Relaxed surfaces of CFSc2 (I41/amd)

Miller indices refer to the conventional cell with roughly a = 4.6 Å, c = 9.4 Å. A slab's termination, or an adsorbate's site, needn't be the most stable one. Unless it was free, the lattice is the bulk crystal's, which may come from another functional.

A (101) slab with F4Sc2 beyond the crystal's formula (C12F16Sc26), relaxed in r2SCAN:
54
Lattice="5.8189 0 0 -2.1801 8.4532 0 0 0 28.5609" pbc="T T F"
Sc 4.759 0.453 7.575
F 0.208 2.09 7.682
F 2.329 6.85 7.683
Sc 2.152 1.628 8.656
F -1.068 7.902 8.745
F 3.08 3.741 8.758
Sc 3.95 5.782 8.802
C 4.034 0.768 9.583
Sc -0.699 2.841 9.577
Sc 1.083 7.012 9.571
C -0.037 5.031 9.702
C 1.139 2.026 10.612
Sc 1.835 4.214 10.55
C 2.924 6.245 10.649
Sc -2.124 8.437 10.611
Sc 2.963 1.233 11.603
F 3.995 3.288 11.676
Sc -1.049 5.455 11.66
F -0.016 7.525 11.672
F 5.098 0.311 12.743
F 1.092 4.54 12.711
Sc 0.343 2.364 12.788
Sc 2.141 6.586 12.811
C 2.187 1.565 13.747
Sc 3.245 3.611 13.84
C 3.986 5.795 13.771
Sc -0.754 7.841 13.849
Sc 4.024 0.771 14.712
Sc 0.025 5.001 14.721
C -0.716 2.816 14.79
C 1.083 7.046 14.813
Sc 1.129 2.026 15.75
Sc 2.927 6.248 15.773
F -1.828 8.301 15.818
F 2.178 4.072 15.85
F 3.286 1.086 16.889
Sc 4.319 3.157 16.901
F -0.725 5.324 16.885
Sc 0.307 7.379 16.958
C 0.346 2.367 17.912
C 2.131 6.586 17.949
Sc 5.395 0.175 17.95
Sc 1.435 4.397 18.01
C 3.307 3.581 18.859
Sc 2.187 1.6 18.989
Sc 3.969 5.771 18.984
C -0.764 7.844 18.978
F 4.338 0.71 19.816
Sc -0.68 2.829 19.759
F 0.19 4.871 19.803
Sc 1.118 6.983 19.905
F 0.941 1.762 20.878
F 3.062 6.522 20.879
Sc -1.489 8.159 20.986

A (101) slab with F2 beyond the crystal's formula (C6F8Sc12), relaxed in r2SCAN:
26
Lattice="4.6016 0 0 -2.3008 5.3447 0 0 0 28.3985" pbc="T T F"
F 0 4.903 7.639
Sc 2.301 1.387 8.683
F 0 1.451 8.671
Sc 0 3.69 9.281
C 2.301 3.365 9.624
Sc 0 0.041 10.461
C 2.301 0.253 10.523
Sc 2.301 2.235 11.567
F 0 2.346 11.656
F 2.301 4.545 12.589
Sc 0 4.708 12.716
C 2.301 1.372 13.673
Sc 0 1.551 13.767
Sc 2.301 3.393 14.631
C 0 3.571 14.725
Sc 2.301 0.236 15.682
F 0 0.398 15.81
F 2.301 2.597 16.743
Sc 0 2.708 16.832
C 0 4.69 17.875
Sc 2.301 4.903 17.937
C 0 1.579 18.775
Sc 2.301 1.253 19.117
F 2.301 3.492 19.728
Sc 0 3.556 19.715
F 2.301 0.04 20.76

A (101) slab with F2Sc2 beyond the crystal's formula (C12F14Sc26), relaxed in r2SCAN:
52
Lattice="5.8189 0 0 -2.1801 8.4532 0 0 0 28.5609" pbc="T T F"
F 2.38 6.769 7.617
Sc 5.032 0.336 7.705
F 0.219 2.162 7.664
Sc 2.126 1.602 8.692
F 3.093 3.709 8.747
Sc 3.969 5.799 8.764
Sc 1.087 7.013 9.486
C 4.04 0.782 9.562
Sc -0.696 2.834 9.59
C -0.014 5.031 9.706
Sc 1.85 4.219 10.541
C 1.133 2.044 10.634
C 2.932 6.238 10.646
Sc -2.091 8.42 10.604
Sc 2.956 1.211 11.588
Sc -1.045 5.476 11.637
F 4.03 3.274 11.681
F 0.02 7.507 11.761
F 5.074 0.316 12.735
F 1.076 4.551 12.711
Sc 0.352 2.365 12.786
Sc 2.138 6.584 12.802
C 2.189 1.566 13.75
Sc 3.246 3.61 13.83
C 3.994 5.792 13.769
Sc -0.754 7.842 13.852
Sc 4.024 0.77 14.709
Sc 0.024 5.002 14.731
C -0.724 2.82 14.792
C 1.081 7.045 14.811
Sc 1.132 2.028 15.759
F 2.194 4.061 15.849
Sc 2.918 6.247 15.775
F -1.804 8.296 15.826
F 3.25 1.105 16.799
Sc 4.315 3.136 16.923
F -0.76 5.338 16.88
Sc 0.314 7.401 16.972
C 0.338 2.374 17.914
C 2.137 6.568 17.927
Sc 5.361 0.192 17.956
Sc 1.42 4.393 18.02
C 3.285 3.581 18.855
Sc 3.966 5.778 18.971
C -0.77 7.83 18.998
Sc 2.183 1.599 19.075
Sc -0.699 2.813 19.797
F 0.177 4.903 19.814
Sc 1.144 7.01 19.869
F 0.89 1.843 20.944
F 3.051 6.45 20.897
Sc -1.761 8.276 20.856

A (101) slab with Sc2 beyond the crystal's formula (C6F6Sc14), relaxed in r2SCAN:
26
Lattice="4.6016 0 0 -2.3008 5.3447 0 0 0 28.5609" pbc="T T F"
F 0 4.658 7.585
Sc 2.301 4.381 7.662
Sc 2.301 1.26 8.691
C 2.301 3.37 9.52
Sc 0 3.513 9.603
Sc 0 0.072 10.536
C 2.301 0.203 10.676
Sc 2.301 2.22 11.567
F 0 2.467 11.776
F 2.301 4.503 12.737
Sc 0 4.725 12.791
C 2.301 1.392 13.762
Sc 0 1.564 13.822
Sc 2.301 3.379 14.739
C 0 3.552 14.799
Sc 2.301 0.218 15.77
F 0 0.44 15.824
F 2.301 2.476 16.785
Sc 0 2.723 16.994
C 0 4.74 17.885
Sc 2.301 4.871 18.025
Sc 2.301 1.431 18.958
C 0 1.573 19.041
Sc 0 3.684 19.87
Sc 0 0.562 20.899
F 2.301 0.285 20.976

A (101) slab with C2Sc4 beyond the crystal's formula (C12F10Sc24), relaxed in r2SCAN:
46
Lattice="5.8189 0 0 -2.1801 8.4532 0 0 0 26.3218" pbc="T T F"
F -0.841 7.873 7.544
F 3.141 3.662 7.622
Sc 2.249 1.537 7.67
Sc 4.078 5.756 7.658
C 3.985 0.797 8.586
Sc 5.042 2.834 8.608
C -0.016 5.012 8.578
Sc 1.007 7.087 8.641
Sc 1.851 4.226 9.378
C 2.968 6.226 9.442
Sc -2.11 8.411 9.393
C 1.129 2.034 9.453
Sc 2.976 1.152 10.571
F 4.1 3.244 10.608
Sc -0.988 5.511 10.561
F 5.09 0.356 11.622
F 1.104 4.496 11.61
Sc 2.137 6.61 11.644
Sc 0.342 2.347 11.675
C 2.162 1.587 12.646
Sc 3.238 3.607 12.723
C 3.987 5.784 12.656
Sc -0.756 7.848 12.669
Sc 0.032 5.005 13.599
Sc 4.026 0.764 13.653
C -0.717 2.828 13.666
C 1.108 7.025 13.676
Sc 2.928 6.265 14.646
Sc 1.133 2.002 14.677
F 2.166 4.116 14.712
F -1.82 8.256 14.7
F -0.83 5.368 15.714
Sc 4.258 3.101 15.761
Sc 0.295 7.46 15.751
Sc 5.38 0.201 16.929
C 0.302 2.386 16.88
Sc 1.419 4.386 16.944
C 2.141 6.578 16.868
Sc 2.263 1.525 17.681
C 3.286 3.6 17.744
Sc 4.047 5.778 17.713
C -0.715 7.815 17.735
Sc 5.011 2.856 18.664
F 0.13 4.95 18.7
Sc 1.021 7.075 18.652
F 4.111 0.739 18.778

A (101) slab with F2Sc4 beyond the crystal's formula (C12F14Sc28), relaxed in r2SCAN:
54
Lattice="5.8189 0 0 -2.1801 8.4532 0 0 0 28.5609" pbc="T T F"
Sc 4.774 0.466 7.621
F 0.243 2.295 7.595
F 2.141 6.711 7.614
Sc 0.956 4.552 7.69
F -1.353 8.085 8.541
Sc 2.08 1.662 8.685
Sc 3.876 5.803 8.694
C -0.014 5.035 9.525
C 3.996 0.775 9.555
Sc 5.032 2.865 9.62
Sc 1.077 7.03 9.634
Sc 1.887 4.189 10.537
Sc -2.161 8.449 10.557
C 1.088 2.006 10.677
C 2.927 6.281 10.666
Sc 2.949 1.24 11.581
Sc -1.049 5.458 11.573
F 0.057 7.493 11.731
F 4.027 3.274 11.76
F 5.052 0.333 12.74
Sc 0.336 2.362 12.792
F 1.103 4.532 12.767
Sc 2.166 6.58 12.792
C 2.182 1.563 13.77
Sc 3.246 3.616 13.825
C 4.012 5.791 13.764
Sc -0.74 7.83 13.824
Sc 4.01 0.782 14.737
Sc 0.024 4.996 14.736
C 5.077 2.821 14.797
C 1.088 7.049 14.791
Sc 1.104 2.032 15.769
F 2.167 4.08 15.794
Sc 2.934 6.25 15.769
F -1.782 8.279 15.82
F 3.213 1.119 16.83
F -0.757 5.338 16.801
Sc 4.319 3.154 16.987
Sc 0.321 7.372 16.98
C 0.343 2.331 17.895
C 2.182 6.606 17.884
Sc 5.431 0.163 18.003
Sc 1.383 4.423 18.024
Sc 2.193 1.582 18.926
Sc 4.057 5.747 18.941
C 3.285 3.577 19.036
C -0.726 7.837 19.005
Sc -0.606 2.809 19.867
Sc 1.19 6.95 19.876
F 4.623 0.527 20.02
F 1.129 1.901 20.947
Sc 2.314 4.06 20.87
Sc -1.504 8.146 20.94
F 3.027 6.316 20.966
